Relaxed structures from a DFT study of cyclo[C(CH2CH3)CH2CH2CH2CH2CH2] adsorbed on Mo(111)

They can include metastable forms and reference structures, such as a clean host or a free molecule. Learned potentials proposed many of the starting structures, and made any amorphous part.

A slab (C8H15Mo84), relaxed in rev-vdW-DF2 with the first 42 atoms held:
107
Lattice="11.7814 0 0 -5.8907 10.203 0 0 0 27.5" pbc="T T F"
Mo 9.257 0.486 6
Mo 1.683 1.943 6
Mo 5.891 3.401 6
Mo -1.683 4.859 6
Mo 2.525 6.316 6
Mo 6.732 7.774 6
Mo -0.841 9.231 6
Mo 6.732 0.972 6.909
Mo -0.841 2.429 6.909
Mo 3.366 3.887 6.909
Mo 7.574 5.344 6.909
Mo 0 6.802 6.909
Mo 4.208 8.26 6.909
Mo -3.366 9.717 6.909
Mo 0 0 7.818
Mo 4.208 1.458 7.818
Mo 8.415 2.915 7.818
Mo 0.842 4.373 7.818
Mo 5.049 5.83 7.818
Mo -2.525 7.288 7.818
Mo 1.683 8.745 7.818
Mo 9.257 0.486 8.727
Mo 1.683 1.943 8.727
Mo 5.891 3.401 8.727
Mo -1.683 4.859 8.727
Mo 2.525 6.316 8.727
Mo 6.732 7.774 8.727
Mo -0.841 9.231 8.727
Mo 6.732 0.972 9.636
Mo -0.841 2.429 9.636
Mo 3.366 3.887 9.636
Mo 7.574 5.344 9.636
Mo 0 6.802 9.636
Mo 4.208 8.26 9.636
Mo -3.366 9.717 9.636
Mo 0 0 10.545
Mo 4.208 1.458 10.545
Mo 8.415 2.915 10.545
Mo 0.842 4.373 10.545
Mo 5.049 5.83 10.545
Mo -2.525 7.288 10.545
Mo 1.683 8.745 10.545
Mo 9.263 0.492 11.46
Mo 1.687 1.944 11.465
Mo 5.89 3.4 11.471
Mo -1.682 4.862 11.464
Mo 2.528 6.311 11.463
Mo 6.727 7.773 11.468
Mo -0.847 9.23 11.463
Mo 6.736 0.961 12.4
Mo -0.841 2.426 12.394
Mo 3.366 3.882 12.404
Mo 7.568 5.338 12.4
Mo 0 6.797 12.4
Mo 4.201 8.258 12.399
Mo -3.366 9.713 12.399
Mo 1.682 8.743 13.234
Mo 4.216 1.45 13.295
Mo 8.405 2.913 13.279
Mo 0.834 4.374 13.287
Mo 5.04 5.838 13.293
Mo -2.53 7.283 13.29
Mo 5.891 10.2 13.282
Mo 9.248 0.476 14.245
Mo 1.684 1.941 14.288
Mo 5.886 3.396 14.299
Mo -1.712 4.839 14.277
Mo 2.495 6.343 14.28
Mo 6.723 7.779 14.297
Mo -0.811 9.206 14.274
Mo 6.752 0.918 15.037
Mo -0.849 2.421 15.014
Mo 3.356 3.891 15.02
Mo 7.561 5.339 15.028
Mo -0.009 6.79 15.017
Mo 4.151 8.278 15.033
Mo -3.356 9.712 15.02
Mo 0.033 0.015 15.748
Mo 4.196 1.45 15.733
Mo 0.819 4.355 15.733
Mo 5.031 5.827 15.732
Mo -2.549 7.271 15.737
Mo 8.414 2.942 15.757
Mo 1.719 8.793 15.939
H 0.734 7.644 17.215
H 8.699 1.495 17.286
H 4.554 10.081 17.455
C 1.973 9.302 18.115
H 6.476 0.788 18.162
H -0.93 9.263 18.198
H 3.686 7.964 18.329
C 0.968 8.182 18.252
C 8.495 1.527 18.397
C 7.421 0.468 18.631
C 4.394 9.997 18.566
H 8.148 2.53 18.695
C 3.325 8.924 18.738
H 10.587 1.93 18.827
H 1.413 7.318 18.776
H -1.054 7.588 18.771
C -0.423 8.491 18.796
H 5.347 9.693 19.027
C 9.826 1.167 19.055
H 7.23 0.413 19.727
H -0.367 8.838 19.84
H 3.173 8.762 19.83
H 9.701 1.147 20.153

A slab (C8H15Mo84), relaxed in rev-vdW-DF2 with the first 42 atoms held:
107
Lattice="11.7814 0 0 -5.8907 10.203 0 0 0 27.5" pbc="T T F"
Mo 9.257 0.486 6
Mo 1.683 1.943 6
Mo 5.891 3.401 6
Mo -1.683 4.859 6
Mo 2.525 6.316 6
Mo 6.732 7.774 6
Mo -0.841 9.231 6
Mo 6.732 0.972 6.909
Mo -0.841 2.429 6.909
Mo 3.366 3.887 6.909
Mo 7.574 5.344 6.909
Mo 0 6.802 6.909
Mo 4.208 8.26 6.909
Mo -3.366 9.717 6.909
Mo 0 0 7.818
Mo 4.208 1.458 7.818
Mo 8.415 2.915 7.818
Mo 0.842 4.373 7.818
Mo 5.049 5.83 7.818
Mo -2.525 7.288 7.818
Mo 1.683 8.745 7.818
Mo 9.257 0.486 8.727
Mo 1.683 1.943 8.727
Mo 5.891 3.401 8.727
Mo -1.683 4.859 8.727
Mo 2.525 6.316 8.727
Mo 6.732 7.774 8.727
Mo -0.841 9.231 8.727
Mo 6.732 0.972 9.636
Mo -0.841 2.429 9.636
Mo 3.366 3.887 9.636
Mo 7.574 5.344 9.636
Mo 0 6.802 9.636
Mo 4.208 8.26 9.636
Mo -3.366 9.717 9.636
Mo 0 0 10.545
Mo 4.208 1.458 10.545
Mo 8.415 2.915 10.545
Mo 0.842 4.373 10.545
Mo 5.049 5.83 10.545
Mo -2.525 7.288 10.545
Mo 1.683 8.745 10.545
Mo 9.258 0.487 11.467
Mo 1.681 1.944 11.466
Mo 5.893 3.4 11.466
Mo -1.683 4.858 11.471
Mo 2.524 6.314 11.463
Mo 6.729 7.774 11.463
Mo -0.843 9.229 11.464
Mo 6.734 0.959 12.402
Mo -0.841 2.429 12.401
Mo 3.362 3.878 12.389
Mo 7.577 5.341 12.398
Mo -0.006 6.792 12.365
Mo 4.198 8.258 12.393
Mo -3.368 9.708 12.389
Mo 4.208 1.458 13.292
Mo 8.409 2.908 13.299
Mo 0.826 4.388 13.295
Mo 5.049 5.83 13.291
Mo -2.514 7.277 13.291
Mo 1.673 8.73 13.269
Mo 5.882 10.201 13.292
Mo 2.51 6.311 14.233
Mo -0.845 9.217 14.233
Mo 9.238 0.472 14.273
Mo 1.665 1.95 14.281
Mo 5.888 3.395 14.281
Mo -1.678 4.868 14.287
Mo 6.733 7.769 14.276
Mo 6.726 0.937 15.034
Mo -0.847 2.435 15.034
Mo 3.362 3.891 15.017
Mo 7.578 5.342 15.029
Mo 4.169 8.254 15.022
Mo -3.365 9.716 15.013
Mo 0.015 6.827 15.086
Mo 4.193 1.461 15.734
Mo 8.4 2.897 15.743
Mo 5.053 5.834 15.734
Mo 5.878 10.192 15.736
Mo 0.883 4.301 15.792
Mo -2.626 7.313 15.785
Mo 1.64 8.654 15.832
H 1.807 5.677 17.275
H -1.487 8.365 17.284
C 0.407 7.326 17.546
H 1.001 9.476 17.603
H 0.094 5.208 17.741
H -1.622 6.549 17.654
C 0.932 5.928 17.939
C -1.082 7.503 17.896
H 2.307 8.297 18.114
C 1.208 8.491 18.169
H -0.971 9.976 19.108
C -1.422 7.878 19.349
H 1.758 4.591 19.429
C 1.431 5.64 19.364
H -2.51 8.04 19.427
H 2.299 6.269 19.614
C 0.848 8.916 19.608
C -0.656 9.135 19.755
H 1.404 9.837 19.847
H -1.173 7.044 20.027
H 0.653 5.801 20.123
H 1.183 8.143 20.316
H -0.898 9.422 20.79

A slab (C8H15Mo84), relaxed in rev-vdW-DF2 with the first 42 atoms held:
107
Lattice="11.7814 0 0 -5.8907 10.203 0 0 0 27.5" pbc="T T F"
Mo 9.257 0.486 6
Mo 1.683 1.943 6
Mo 5.891 3.401 6
Mo -1.683 4.859 6
Mo 2.525 6.316 6
Mo 6.732 7.774 6
Mo -0.841 9.231 6
Mo 6.732 0.972 6.909
Mo -0.841 2.429 6.909
Mo 3.366 3.887 6.909
Mo 7.574 5.344 6.909
Mo 0 6.802 6.909
Mo 4.208 8.26 6.909
Mo -3.366 9.717 6.909
Mo 0 0 7.818
Mo 4.208 1.458 7.818
Mo 8.415 2.915 7.818
Mo 0.842 4.373 7.818
Mo 5.049 5.83 7.818
Mo -2.525 7.288 7.818
Mo 1.683 8.745 7.818
Mo 9.257 0.486 8.727
Mo 1.683 1.943 8.727
Mo 5.891 3.401 8.727
Mo -1.683 4.859 8.727
Mo 2.525 6.316 8.727
Mo 6.732 7.774 8.727
Mo -0.841 9.231 8.727
Mo 6.732 0.972 9.636
Mo -0.841 2.429 9.636
Mo 3.366 3.887 9.636
Mo 7.574 5.344 9.636
Mo 0 6.802 9.636
Mo 4.208 8.26 9.636
Mo -3.366 9.717 9.636
Mo 0 0 10.545
Mo 4.208 1.458 10.545
Mo 8.415 2.915 10.545
Mo 0.842 4.373 10.545
Mo 5.049 5.83 10.545
Mo -2.525 7.288 10.545
Mo 1.683 8.745 10.545
Mo 9.257 0.488 11.466
Mo 1.686 1.943 11.466
Mo 5.889 3.402 11.468
Mo -1.683 4.858 11.465
Mo 2.524 6.314 11.465
Mo 6.733 7.772 11.465
Mo -0.842 9.232 11.466
Mo 6.727 0.971 12.397
Mo -0.835 2.428 12.398
Mo 3.37 3.879 12.371
Mo 7.567 5.339 12.396
Mo 0 6.789 12.397
Mo 4.208 8.251 12.389
Mo -3.364 9.713 12.389
Mo 11.772 -0.001 13.289
Mo 4.201 1.475 13.291
Mo 8.417 2.914 13.296
Mo 0.852 4.365 13.273
Mo 5.033 5.809 13.293
Mo -2.526 7.28 13.289
Mo 1.674 8.746 13.29
Mo 2.521 6.299 14.233
Mo 9.248 0.486 14.283
Mo 1.686 1.948 14.256
Mo 5.868 3.407 14.283
Mo -1.675 4.851 14.271
Mo 6.72 7.753 14.278
Mo -0.856 9.235 14.273
Mo 6.718 0.98 15.023
Mo -0.813 2.444 15.03
Mo 7.563 5.336 15.03
Mo 0.006 6.784 15.02
Mo 4.193 8.25 15.014
Mo -3.38 9.715 15.01
Mo 3.322 3.881 15.111
Mo 8.425 2.909 15.738
Mo -2.532 7.283 15.734
Mo 1.654 8.753 15.729
Mo 5.878 10.186 15.732
Mo 4.215 1.359 15.782
Mo 0.91 4.338 15.838
Mo 5.086 5.908 15.79
H 3.51 6.093 17.295
H 4.935 2.59 17.403
H 0.906 5.572 17.503
C 2.623 4.135 17.603
H 4.719 4.757 17.702
H 2.273 2.002 17.764
C 3.706 5.178 17.928
H 0.48 3.879 18.075
C 1.27 4.674 18.127
C 4.348 2.321 18.328
C 2.885 2.768 18.277
H 4.445 1.242 18.536
H 4.921 2.846 19.11
H 2.165 7.154 19.084
H 2.517 2.776 19.324
C 3.728 5.692 19.378
H 4.526 6.445 19.482
C 1.267 5.242 19.558
C 2.367 6.285 19.739
H 0.273 5.67 19.767
H 3.972 4.865 20.07
H 1.417 4.415 20.274
H 2.367 6.66 20.775

A slab (C8H15Mo84), relaxed in rev-vdW-DF2 with the first 42 atoms held:
107
Lattice="11.7814 0 0 -5.8907 10.203 0 0 0 27.5" pbc="T T F"
Mo 9.257 0.486 6
Mo 1.683 1.943 6
Mo 5.891 3.401 6
Mo -1.683 4.859 6
Mo 2.525 6.316 6
Mo 6.732 7.774 6
Mo -0.841 9.231 6
Mo 6.732 0.972 6.909
Mo -0.841 2.429 6.909
Mo 3.366 3.887 6.909
Mo 7.574 5.344 6.909
Mo 0 6.802 6.909
Mo 4.208 8.26 6.909
Mo -3.366 9.717 6.909
Mo 0 0 7.818
Mo 4.208 1.458 7.818
Mo 8.415 2.915 7.818
Mo 0.842 4.373 7.818
Mo 5.049 5.83 7.818
Mo -2.525 7.288 7.818
Mo 1.683 8.745 7.818
Mo 9.257 0.486 8.727
Mo 1.683 1.943 8.727
Mo 5.891 3.401 8.727
Mo -1.683 4.859 8.727
Mo 2.525 6.316 8.727
Mo 6.732 7.774 8.727
Mo -0.841 9.231 8.727
Mo 6.732 0.972 9.636
Mo -0.841 2.429 9.636
Mo 3.366 3.887 9.636
Mo 7.574 5.344 9.636
Mo 0 6.802 9.636
Mo 4.208 8.26 9.636
Mo -3.366 9.717 9.636
Mo 0 0 10.545
Mo 4.208 1.458 10.545
Mo 8.415 2.915 10.545
Mo 0.842 4.373 10.545
Mo 5.049 5.83 10.545
Mo -2.525 7.288 10.545
Mo 1.683 8.745 10.545
Mo 9.261 0.477 11.461
Mo 1.681 1.944 11.465
Mo 5.886 3.402 11.464
Mo -1.68 4.863 11.463
Mo 2.522 6.315 11.464
Mo 6.733 7.772 11.472
Mo -0.838 9.235 11.464
Mo 6.736 0.97 12.4
Mo -0.847 2.422 12.399
Mo 3.366 3.883 12.399
Mo 7.571 5.339 12.403
Mo -0.003 6.796 12.394
Mo 4.207 8.251 12.398
Mo -3.367 9.712 12.397
Mo 8.414 2.902 13.233
Mo 11.777 0.001 13.291
Mo 4.209 1.454 13.293
Mo 0.834 4.366 13.292
Mo 5.043 5.827 13.286
Mo -2.53 7.288 13.281
Mo 1.677 8.745 13.286
Mo 9.242 0.502 14.271
Mo 1.681 1.944 14.292
Mo 5.921 3.396 14.271
Mo -1.718 4.831 14.264
Mo 2.522 6.312 14.29
Mo 6.721 7.771 14.287
Mo -0.856 9.222 14.287
Mo 6.736 0.981 15.027
Mo -0.873 2.436 15.028
Mo 3.376 3.878 15.021
Mo 7.57 5.331 15.039
Mo -0.016 6.783 15.013
Mo 4.202 8.259 15.024
Mo -3.374 9.707 15.024
Mo 4.195 1.449 15.737
Mo 0.84 4.375 15.734
Mo 1.664 8.723 15.728
Mo 5.891 10.197 15.734
Mo 4.979 5.841 15.758
Mo -2.498 7.33 15.753
Mo 8.404 2.92 15.897
H 8.786 1.45 17.179
H -3.162 6.037 17.337
H 6.335 5.336 17.385
C 8.238 3.454 18.07
H -1.559 4.365 18.139
C 8.65 1.996 18.209
H 6.108 3.019 18.174
H -0.969 2.164 18.5
C 6.371 5.14 18.501
C -3.033 5.906 18.457
H 7.811 1.406 18.617
C 6.839 3.699 18.644
C -2.545 4.472 18.621
H -2.288 6.632 18.818
H 10.135 0.572 18.902
C 9.945 1.656 18.947
H 5.36 5.283 18.913
H 7.034 7.178 18.869
C 7.37 6.147 19.067
H 6.851 3.45 19.73
H -2.39 4.293 19.708
H 9.881 1.947 20.007
H 7.429 6.027 20.164

A slab (C8H15Mo84), relaxed in rev-vdW-DF2 with the first 42 atoms held:
107
Lattice="11.7814 0 0 -5.8907 10.203 0 0 0 27.5" pbc="T T F"
Mo 9.257 0.486 6
Mo 1.683 1.943 6
Mo 5.891 3.401 6
Mo -1.683 4.859 6
Mo 2.525 6.316 6
Mo 6.732 7.774 6
Mo -0.841 9.231 6
Mo 6.732 0.972 6.909
Mo -0.841 2.429 6.909
Mo 3.366 3.887 6.909
Mo 7.574 5.344 6.909
Mo 0 6.802 6.909
Mo 4.208 8.26 6.909
Mo -3.366 9.717 6.909
Mo 0 0 7.818
Mo 4.208 1.458 7.818
Mo 8.415 2.915 7.818
Mo 0.842 4.373 7.818
Mo 5.049 5.83 7.818
Mo -2.525 7.288 7.818
Mo 1.683 8.745 7.818
Mo 9.257 0.486 8.727
Mo 1.683 1.943 8.727
Mo 5.891 3.401 8.727
Mo -1.683 4.859 8.727
Mo 2.525 6.316 8.727
Mo 6.732 7.774 8.727
Mo -0.841 9.231 8.727
Mo 6.732 0.972 9.636
Mo -0.841 2.429 9.636
Mo 3.366 3.887 9.636
Mo 7.574 5.344 9.636
Mo 0 6.802 9.636
Mo 4.208 8.26 9.636
Mo -3.366 9.717 9.636
Mo 0 0 10.545
Mo 4.208 1.458 10.545
Mo 8.415 2.915 10.545
Mo 0.842 4.373 10.545
Mo 5.049 5.83 10.545
Mo -2.525 7.288 10.545
Mo 1.683 8.745 10.545
Mo 9.259 0.489 11.466
Mo 1.684 1.942 11.466
Mo 5.889 3.403 11.468
Mo -1.687 4.858 11.464
Mo 2.523 6.315 11.464
Mo 6.733 7.772 11.465
Mo -0.841 9.23 11.464
Mo 6.731 0.97 12.395
Mo -0.838 2.429 12.399
Mo 3.366 3.878 12.393
Mo 7.568 5.339 12.399
Mo -0.002 6.792 12.4
Mo 4.207 8.251 12.392
Mo -3.366 9.711 12.392
Mo 4.202 1.464 13.279
Mo 8.417 2.913 13.298
Mo 0.833 4.366 13.271
Mo 5.038 5.818 13.289
Mo -2.528 7.282 13.288
Mo 1.676 8.748 13.288
Mo 5.881 10.201 13.291
Mo 2.512 6.305 14.229
Mo 9.255 0.489 14.292
Mo 1.675 1.945 14.252
Mo 5.879 3.398 14.283
Mo -1.673 4.851 14.274
Mo 6.719 7.754 14.285
Mo -0.848 9.243 14.271
Mo 6.718 0.979 15.027
Mo -0.813 2.447 15.039
Mo 7.559 5.334 15.027
Mo 0.002 6.793 15.012
Mo 4.191 8.241 15.018
Mo -3.377 9.71 15.012
Mo 3.337 3.875 15.055
Mo 8.419 2.91 15.742
Mo -2.534 7.285 15.731
Mo 1.669 8.764 15.733
Mo 5.878 10.177 15.732
Mo 4.228 1.39 15.776
Mo 5.06 5.863 15.777
Mo 0.912 4.327 15.863
H 0.293 5.571 17.3
H 3.476 6.041 17.254
H 2.783 1.436 17.351
H 4.402 4.518 17.682
C 2.21 4.378 17.756
C 3.522 5.151 17.946
H 4.206 2.435 18.026
H 1.857 7.267 17.983
C 3.2 2.011 18.226
C 1.029 5.268 18.166
H 1.17 2.637 18.511
C 2.178 3.084 18.586
C 1.423 6.616 18.774
H 0.36 4.725 18.857
H 3.322 1.266 19.026
H 0.527 7.139 19.144
H 4.562 6.444 19.324
C 3.731 5.721 19.365
H 2.309 3.345 19.658
C 2.446 6.401 19.893
H 4.053 4.918 20.047
H 2.688 7.363 20.37
H 1.977 5.776 20.673
